Relaxed crystal structures

Co4OsPt3 (P-6m2), relaxed in r2SCAN:
{"group": "P-6m2", "cell": {"a": 5.367, "c": 4.239}, "sites": [["Os", "1a", 0, 0, 0], ["Pt", "3j", 0.5005, 0.4995, 0], ["Co", "1f", "2/3", "1/3", 0.5], ["Co", "3k", 0.1626, 0.8374, 0.5]]}

CoPt (P-6m2), relaxed in r2SCAN:
{"group": "P-6m2", "cell": {"a": 2.699, "c": 4.239}, "sites": [["Co", "1b", 0, 0, 0.5], ["Pt", "1e", "2/3", "1/3", 0]]}

Co2IrB (Pnma), relaxed in r2SCAN:
{"group": "Pnma", "cell": {"a": 5.364, "b": 6.903, "c": 4.457}, "sites": [["Ir", "4c", 0.0279, 0.25, 0.8661], ["Co", "8d", 0.1824, 0.0622, 0.3553], ["B", "4c", 0.8828, 0.25, 0.4167]]}

Co32IrB31 (Cm), relaxed in r2SCAN:
{"group": "Cm", "cell": {"a": 10.387, "b": 12.277, "c": 7.86, "beta": 90.85}, "sites": [["Ir", "2a", 0.0226, 0, 0.3213], ["Co", "2a", 0.1046, 0, 0.041], ["Co", "2a", 0.0958, 0, 0.5963], ["Co", "2a", 0.5876, 0, 0.0638], ["Co", "2a", 0.5886, 0, 0.5624], ["Co", "2a", 0.3394, 0, 0.1847], ["Co", "2a", 0.3377, 0, 0.6819], ["Co", "2a", 0.8166, 0, 0.1804], ["Co", "2a", 0.8425, 0, 0.6877], ["B", "2a", 0.0151, 0, 0.82], ["B", "2a", 0.5158, 0, 0.3128], ["B", "2a", 0.5159, 0, 0.8093], ["B", "2a", 0.2543, 0, 0.4276], ["B", "2a", 0.2749, 0, 0.9313], ["B", "2a", 0.7689, 0, 0.4405], ["B", "2a", 0.7633, 0, 0.9322], ["Co", "4b", 0.1808, 0.1413, 0.3033], ["Co", "4b", 0.162, 0.1298, 0.8148], ["Co", "4b", 0.6603, 0.1255, 0.3164], ["Co", "4b", 0.6611, 0.1239, 0.8109], ["Co", "4b", 0.4126, 0.1266, 0.434], ["Co", "4b", 0.4136, 0.1233, 0.935], ["Co", "4b", 0.8981, 0.1368, 0.4539], ["Co", "4b", 0.9106, 0.1234, 0.939], ["B", "4b", 0.2396, 0.1277, 0.0563], ["B", "4b", 0.2348, 0.1243, 0.5621], ["B", "4b", 0.7322, 0.1249, 0.0596], ["B", "4b", 0.7286, 0.1248, 0.5669], ["B", "4b", 0.4842, 0.124, 0.1873], ["B", "4b", 0.4832, 0.1242, 0.6866], ["B", "4b", 0.9897, 0.133, 0.1788], ["B", "4b", 0.9818, 0.128, 0.6946], ["Co", "4b", 0.0903, 0.2541, 0.0593], ["Co", "4b", 0.0891, 0.2491, 0.5644], ["Co", "4b", 0.347, 0.2538, 0.1822], ["Co", "4b", 0.3385, 0.2465, 0.6926], ["B", "4b", 0.0207, 0.2514, 0.3127], ["B", "4b", 0.0166, 0.2518, 0.8125], ["B", "4b", 0.2658, 0.2501, 0.4451], ["B", "4b", 0.268, 0.2513, 0.9378]]}

Co36IrB35 (P1), relaxed in r2SCAN:
{"group": "P1", "cell": {"a": 7.153, "b": 9.198, "c": 11.776, "alpha": 89.97, "beta": 57.35, "gamma": 64.55}, "sites": [["Ir", "1a", 0.0483, 0.0658, 0.1986], ["Co", "1a", 0.2065, 0.0143, 0.9574], ["Co", "1a", 0.1875, 0.0228, 0.3369], ["Co", "1a", 0.1774, 0.0235, 0.6524], ["Co", "1a", 0.182, 0.3608, 0.9785], ["Co", "1a", 0.1785, 0.3579, 0.3171], ["Co", "1a", 0.1841, 0.3576, 0.6495], ["Co", "1a", 0.1756, 0.6874, 0.9803], ["Co", "1a", 0.1822, 0.6889, 0.3154], ["Co", "1a", 0.1752, 0.6904, 0.6524], ["Co", "1a", 0.6737, 0.8584, 0.8989], ["Co", "1a", 0.671, 0.8581, 0.2312], ["Co", "1a", 0.6755, 0.8519, 0.5694], ["Co", "1a", 0.6922, 0.1918, 0.8914], ["Co", "1a", 0.6366, 0.2031, 0.2423], ["Co", "1a", 0.6894, 0.1869, 0.5615], ["Co", "1a", 0.6928, 0.5136, 0.8915], ["Co", "1a", 0.6814, 0.5239, 0.231], ["Co", "1a", 0.6766, 0.53, 0.5695], ["Co", "1a", 0.3589, 0.1539, 0.0828], ["Co", "1a", 0.3196, 0.1476, 0.4424], ["Co", "1a", 0.3281, 0.1443, 0.7648], ["Co", "1a", 0.3267, 0.4759, 0.0988], ["Co", "1a", 0.3214, 0.4769, 0.4377], ["Co", "1a", 0.3254, 0.4752, 0.7666], ["Co", "1a", 0.3586, 0.7715, 0.0831], ["Co", "1a", 0.3212, 0.8052, 0.4391], ["Co", "1a", 0.3199, 0.8064, 0.7678], ["Co", "1a", 0.8225, 0.9771, 0.0172], ["Co", "1a", 0.7961, 0.9642, 0.3684], ["Co", "1a", 0.8254, 0.9741, 0.6834], ["Co", "1a", 0.8275, 0.3067, 0.0184], ["Co", "1a", 0.7975, 0.3358, 0.3688], ["Co", "1a", 0.8248, 0.3097, 0.683], ["Co", "1a", 0.8207, 0.6424, 0.0158], ["Co", "1a", 0.821, 0.6434, 0.3508], ["Co", "1a", 0.8283, 0.6399, 0.6832], ["B", "1a", 0.0301, 0.0736, 0.54], ["B", "1a", 0.0377, 0.0705, 0.8613], ["B", "1a", 0.0398, 0.4078, 0.1954], ["B", "1a", 0.0343, 0.4072, 0.5322], ["B", "1a", 0.0388, 0.4051, 0.862], ["B", "1a", 0.0341, 0.735, 0.1964], ["B", "1a", 0.0328, 0.7371, 0.5315], ["B", "1a", 0.029, 0.7392, 0.8648], ["B", "1a", 0.5022, 0.9148, 0.1177], ["B", "1a", 0.5208, 0.9054, 0.4526], ["B", "1a", 0.5489, 0.8991, 0.7732], ["B", "1a", 0.5402, 0.2421, 0.1101], ["B", "1a", 0.5409, 0.2368, 0.4476], ["B", "1a", 0.5386, 0.2393, 0.7784], ["B", "1a", 0.5439, 0.5646, 0.1132], ["B", "1a", 0.524, 0.5785, 0.4531], ["B", "1a", 0.5346, 0.5709, 0.7801], ["B", "1a", 0.4778, 0.0947, 0.8791], ["B", "1a", 0.4644, 0.0944, 0.219], ["B", "1a", 0.4599, 0.096, 0.5582], ["B", "1a", 0.4719, 0.427, 0.8825], ["B", "1a", 0.467, 0.4289, 0.22], ["B", "1a", 0.4598, 0.4316, 0.5585], ["B", "1a", 0.477, 0.7534, 0.8788], ["B", "1a", 0.4656, 0.7604, 0.2189], ["B", "1a", 0.4648, 0.7609, 0.5553], ["B", "1a", 0.9653, 0.9273, 0.8043], ["B", "1a", 0.9644, 0.9157, 0.1322], ["B", "1a", 0.9652, 0.9235, 0.4735], ["B", "1a", 0.9746, 0.2595, 0.8014], ["B", "1a", 0.973, 0.2716, 0.1314], ["B", "1a", 0.9644, 0.267, 0.4751], ["B", "1a", 0.968, 0.594, 0.8033], ["B", "1a", 0.9667, 0.5949, 0.1352], ["B", "1a", 0.968, 0.594, 0.4704]]}
